Relaxed structures: P63/mmc MgMoN2(10-10) on P63mc AlN(10-10)

2 cells of MgMoN2(10-10) on 4 of AlN(10-10), with [1-210] along [1-21-3]; the film is strained by +3.9% and −2.8% in the plane and +0.0% along its normal. The learned potential PET-MAD placed the film on the substrate, for up to three pairs of terminations. DFT then relaxed up to 6 Å on each side of the interface, with the rest of the substrate held and the rest of the film rigid, and the same atoms of each slab alone.

The interface (56 Al, 36 Mg, 36 Mo and 128 N atoms), relaxed in r2SCAN+rVV10:
256
Lattice="3.1016 4.9718 0 -9.3047 4.9718 0 0 0 56" pbc="T T F"
N -3.103 3.088 7.049
N -0.002 3.088 7.049
N -6.205 8.06 7.049
N -3.103 8.06 7.049
Al -6.206 4.838 7.246
Al -3.104 4.838 7.246
Al -0.003 4.838 7.246
Al -6.206 9.81 7.246
Al -4.653 2.504 7.816
Al -1.552 2.504 7.816
Al 1.55 2.504 7.816
Al -4.653 7.476 7.816
N -7.756 5.576 7.879
N -4.655 5.576 7.879
N -1.553 5.576 7.879
N 1.548 5.576 7.879
N -4.654 3.065 9.689
N -1.552 3.065 9.689
N 1.55 3.065 9.689
Al -7.755 4.949 9.725
Al -4.654 4.949 9.725
Al -1.552 4.949 9.725
Al 1.55 4.949 9.725
N -4.654 8.037 9.689
N -0.002 0.586 10.575
Al -3.103 2.49 10.571
Al -0.001 2.489 10.571
N -6.205 5.558 10.575
N -3.103 5.558 10.575
N -0.002 5.558 10.575
Al -6.204 7.461 10.571
Al -3.103 7.461 10.571
N -3.102 3.066 12.37
N 0 3.066 12.37
Al -6.203 4.963 12.37
Al -3.102 4.963 12.37
Al 0 4.963 12.37
N -6.203 8.038 12.37
N -3.102 8.038 12.37
Al -6.203 9.935 12.37
Al -1.551 2.477 13.265
N -7.754 5.552 13.265
N -4.652 5.552 13.265
N -1.551 5.552 13.265
N 1.551 5.552 13.265
Al -7.754 7.449 13.265
Al -4.652 7.449 13.265
Al -1.551 7.449 13.265
N -4.652 3.066 15.056
N -1.551 3.066 15.056
N 1.551 3.066 15.056
Al -7.754 4.963 15.056
Al -4.652 4.963 15.056
Al -1.551 4.963 15.056
Al 1.551 4.963 15.056
N -4.652 8.038 15.056
N 0 0.58 15.951
Al -3.102 2.477 15.951
Al 0 2.478 15.951
N -6.203 5.552 15.951
N -3.102 5.552 15.951
N 0 5.552 15.951
Al -6.203 7.449 15.951
Al -3.102 7.449 15.951
N -3.102 3.066 17.742
N 0 3.066 17.742
Al -6.203 4.963 17.742
Al -3.102 4.963 17.742
Al 0 4.963 17.742
N -6.203 8.038 17.742
N -3.102 8.038 17.742
Al -6.203 9.935 17.742
Al -1.551 2.477 18.637
N -7.754 5.552 18.637
N -4.652 5.552 18.637
N -1.551 5.552 18.637
N 1.551 5.552 18.637
Al -7.754 7.449 18.637
Al -4.652 7.449 18.637
Al -1.551 7.449 18.637
N -1.56 3.09 20.401
N 1.566 3.068 20.409
Al -7.737 4.959 20.428
Al 1.548 4.967 20.43
N -4.628 8.027 20.428
N -4.635 3.065 20.46
Al -4.64 4.969 20.466
Al -1.541 4.989 20.455
Al -0.012 2.471 21.233
N 0.007 0.583 21.278
Al -3.062 2.492 21.345
N 0.023 5.581 21.338
Al -6.191 7.421 21.269
Al -3.084 7.438 21.329
N -6.208 5.537 21.353
N -3.09 5.542 21.379
N -0.053 3.103 22.953
Al -9.245 4.982 23.075
N -6.139 8.07 23.051
N -3.026 3.048 23.228
Al -6.22 5.022 23.249
Al -0.015 4.965 23.168
N -3.086 8.08 23.183
Al -3.072 4.962 23.28
Al 1.521 2.548 23.762
Al -4.648 7.324 23.802
Al -1.519 7.339 23.838
Al -1.419 2.347 23.997
N 1.616 5.41 24.022
N -4.65 5.567 24.025
N -1.514 5.581 24.037
N -7.803 5.688 23.987
Mo 0.448 1.584 25.914
Mo 1.921 4.16 25.924
N -8.629 4.62 26.644
N -1.461 1.082 26.723
N 0.127 3.555 26.68
N -7.041 7.209 26.676
Mg -6.532 5.299 27.436
Mg -0.402 5.446 27.414
Mg -1.902 2.944 27.491
Mg -5.012 7.779 27.506
N -3.842 2.291 28.309
N -6.188 3.468 28.304
N -2.287 4.774 28.322
N -4.637 5.948 28.325
Mo -0.355 0.381 28.369
Mo 1.197 2.873 28.353
Mo -4.235 4.12 29.087
Mo -2.686 6.603 29.087
N -0.688 2.274 29.177
N 0.861 4.766 29.172
N -7.782 5.953 29.164
N -6.227 8.441 29.177
Mg -2.686 1.651 29.966
Mg -7.327 4.099 29.974
Mg -1.122 4.143 29.97
Mg -5.788 6.579 29.98
Mo 0.422 1.63 30.837
N -3.131 3.486 30.815
Mo 1.971 4.115 30.835
N -5.335 4.746 30.817
N -1.58 5.974 30.816
N -3.783 7.234 30.816
N -1.469 1.032 31.663
Mo -5.007 2.874 31.654
N 0.08 3.517 31.664
N -8.544 4.715 31.663
Mo -3.457 5.36 31.654
N -6.994 7.2 31.664
Mg -1.905 2.873 32.496
Mg -6.559 5.359 32.495
Mg -0.354 5.359 32.496
Mg -5.008 7.845 32.495
Mo -0.355 0.388 33.326
N -3.885 2.241 33.342
Mo 1.196 2.873 33.326
N -6.13 3.505 33.339
N -2.334 4.727 33.342
N -4.579 5.991 33.339
N -0.703 2.264 34.166
Mo -4.232 4.117 34.181
N 0.848 4.75 34.166
N -7.761 5.97 34.165
Mo -2.681 6.603 34.181
N -6.21 8.456 34.165
Mg -2.681 1.63 35.012
Mg -7.334 4.117 35.011
Mg -1.13 4.116 35.012
Mg -5.783 6.602 35.011
Mo 0.421 1.631 35.842
Mo 1.971 4.116 35.842
N -3.109 3.484 35.858
N -5.354 4.748 35.855
N -1.559 5.97 35.858
N -3.804 7.234 35.855
N -1.478 1.021 36.682
Mo -5.008 2.874 36.697
N 0.073 3.507 36.682
N -8.537 4.727 36.681
Mo -3.457 5.36 36.697
N -6.986 7.213 36.681
Mg -1.905 2.873 37.528
Mg -6.559 5.359 37.527
Mg -0.354 5.359 37.528
Mg -5.008 7.845 37.527
Mo -0.355 0.388 38.358
N -3.885 2.241 38.374
Mo 1.196 2.873 38.358
N -6.13 3.505 38.371
N -2.334 4.727 38.374
N -4.579 5.991 38.371
N -0.703 2.264 39.198
Mo -4.232 4.117 39.213
N 0.848 4.75 39.198
N -7.761 5.97 39.197
Mo -2.681 6.603 39.213
N -6.21 8.456 39.197
Mg -2.681 1.63 40.044
Mg -7.334 4.117 40.043
Mg -1.13 4.116 40.044
Mg -5.783 6.602 40.043
Mo 0.421 1.631 40.874
N -3.109 3.484 40.89
Mo 1.971 4.116 40.874
N -5.354 4.748 40.887
N -1.559 5.97 40.89
N -3.804 7.234 40.887
N -1.478 1.021 41.714
Mo -5.008 2.874 41.729
N 0.073 3.507 41.714
N -8.537 4.727 41.713
Mo -3.457 5.36 41.729
N -6.986 7.213 41.713
Mg -1.905 2.873 42.56
Mg -6.559 5.359 42.559
Mg -0.354 5.359 42.56
Mg -5.008 7.845 42.559
Mo -0.355 0.388 43.39
N -3.885 2.241 43.406
Mo 1.196 2.873 43.39
N -6.13 3.505 43.403
N -2.334 4.727 43.406
N -4.579 5.991 43.403
N -0.679 2.256 44.218
Mo -4.232 4.116 44.222
N 0.872 4.742 44.218
N -7.781 5.98 44.218
Mo -2.681 6.602 44.222
N -6.23 8.466 44.218
Mg -2.665 1.611 45.073
Mg -7.346 4.138 45.073
Mg -1.114 4.097 45.073
Mg -5.795 6.624 45.073
N -3.122 3.473 45.881
N -5.339 4.757 45.881
N -1.571 5.959 45.881
N -3.788 7.243 45.881
Mo 0.422 1.631 45.955
Mo 1.973 4.117 45.955
N -1.512 0.983 46.733
Mo -5.005 2.872 46.694
N 0.039 3.469 46.733
N -8.5 4.762 46.732
Mo -3.455 5.358 46.694
N -6.949 7.248 46.732
Mg -1.865 2.819 47.581
Mg -0.314 5.305 47.581
Mg -6.594 5.414 47.578
Mg -5.043 7.9 47.578
N -3.879 2.214 48.412
N -6.131 3.529 48.407
N -2.328 4.7 48.412
N -4.581 6.015 48.407
Mo -4.232 4.112 49.032
Mo -2.681 6.598 49.032

The strained slab of P63/mmc MgMoN2(10-10) alone (36 Mg, 36 Mo and 72 N atoms), relaxed in r2SCAN+rVV10:
144
Lattice="3.1016 4.9718 0 -9.3047 4.9718 0 0 0 36" pbc="T T F"
Mo 0.505 1.612 6.414
Mo 2.056 4.098 6.414
N -1.375 1.019 7.114
N 0.176 3.505 7.114
N -8.471 4.691 7.114
N -6.92 7.177 7.114
Mg -1.839 2.902 7.943
Mg -6.456 5.294 7.943
Mg -0.288 5.388 7.943
Mg -4.905 7.779 7.943
Mo -0.271 0.369 8.809
N -3.751 2.257 8.786
Mo 1.28 2.855 8.809
N -6.095 3.453 8.786
N -2.2 4.743 8.786
N -4.544 5.939 8.786
N -0.592 2.252 9.63
Mo -4.148 4.098 9.557
N 0.959 4.738 9.63
N -7.704 5.944 9.63
Mo -2.597 6.584 9.557
N -6.153 8.43 9.63
Mg -2.607 1.626 10.446
Mg -7.239 4.084 10.446
Mg -1.056 4.112 10.446
Mg -5.689 6.569 10.446
Mo 0.504 1.612 11.298
N -3.044 3.466 11.283
Mo 2.055 4.098 11.298
N -5.251 4.73 11.283
N -1.493 5.952 11.283
N -3.7 7.215 11.283
N -1.385 1.013 12.125
Mo -4.923 2.855 12.122
N 0.166 3.499 12.125
N -8.461 4.697 12.125
Mo -3.372 5.341 12.122
N -6.911 7.183 12.125
Mg -1.821 2.855 12.963
Mg -6.475 5.341 12.962
Mg -0.27 5.341 12.963
Mg -4.924 7.827 12.962
Mo -0.271 0.369 13.793
N -3.801 2.223 13.809
Mo 1.28 2.855 13.793
N -6.046 3.487 13.806
N -2.25 4.709 13.809
N -4.495 5.973 13.806
N -0.619 2.246 14.633
Mo -4.148 4.099 14.647
N 0.932 4.732 14.633
N -7.677 5.952 14.632
Mo -2.597 6.584 14.647
N -6.127 8.438 14.632
Mg -2.597 1.612 15.479
Mg -7.25 4.098 15.478
Mg -1.046 4.098 15.479
Mg -5.7 6.584 15.478
Mo 0.504 1.612 16.309
N -3.025 3.466 16.325
Mo 2.055 4.098 16.309
N -5.271 4.73 16.322
N -1.475 5.952 16.325
N -3.72 7.216 16.322
N -1.394 1.003 17.149
N 0.157 3.489 17.149
N -8.453 4.709 17.148
N -6.902 7.195 17.148
Mo -4.924 2.856 17.163
Mo -3.373 5.342 17.163
Mg -1.821 2.855 17.995
Mg -6.475 5.341 17.994
Mg -0.27 5.341 17.995
Mg -4.924 7.827 17.994
Mo -0.271 0.369 18.825
N -3.801 2.223 18.84
Mo 1.28 2.855 18.825
N -6.046 3.487 18.838
N -2.25 4.709 18.84
N -4.495 5.973 18.838
N -0.619 2.246 19.665
Mo -4.148 4.099 19.68
N 0.932 4.732 19.665
N -7.677 5.952 19.664
Mo -2.597 6.584 19.68
N -6.127 8.438 19.664
Mg -2.597 1.612 20.511
Mg -7.25 4.098 20.51
Mg -1.046 4.098 20.511
Mg -5.7 6.584 20.51
Mo 0.504 1.612 21.341
Mo 2.055 4.098 21.341
N -3.025 3.466 21.356
N -5.271 4.73 21.354
N -1.475 5.952 21.356
N -3.72 7.216 21.354
N -1.394 1.003 22.181
Mo -4.924 2.856 22.195
N 0.157 3.489 22.181
N -8.453 4.709 22.18
Mo -3.373 5.342 22.195
N -6.902 7.195 22.18
Mg -1.821 2.855 23.027
Mg -6.475 5.341 23.026
Mg -0.27 5.341 23.027
Mg -4.924 7.827 23.026
Mo -0.271 0.369 23.857
N -3.801 2.223 23.872
Mo 1.28 2.855 23.857
N -6.046 3.487 23.87
N -2.25 4.709 23.872
N -4.495 5.973 23.87
N -0.595 2.237 24.685
Mo -4.148 4.098 24.689
N 0.956 4.723 24.685
N -7.697 5.962 24.685
Mo -2.597 6.584 24.689
N -6.146 8.448 24.685
Mg -2.581 1.593 25.54
Mg -7.262 4.12 25.54
Mg -1.03 4.079 25.54
Mg -5.711 6.606 25.54
N -3.038 3.455 26.348
N -5.255 4.739 26.348
N -1.487 5.94 26.348
N -3.704 7.225 26.348
Mo 0.506 1.613 26.422
Mo 2.057 4.099 26.422
N -1.428 0.965 27.2
Mo -4.921 2.854 27.161
N 0.123 3.451 27.2
N -8.416 4.744 27.199
Mo -3.371 5.34 27.161
N -6.865 7.229 27.199
Mg -1.781 2.801 28.047
Mg -0.23 5.287 28.047
Mg -6.51 5.396 28.045
Mg -4.959 7.882 28.045
N -3.795 2.196 28.879
N -6.048 3.51 28.874
N -2.244 4.682 28.879
N -4.497 5.996 28.874
Mo -4.148 4.093 29.499
Mo -2.598 6.579 29.499
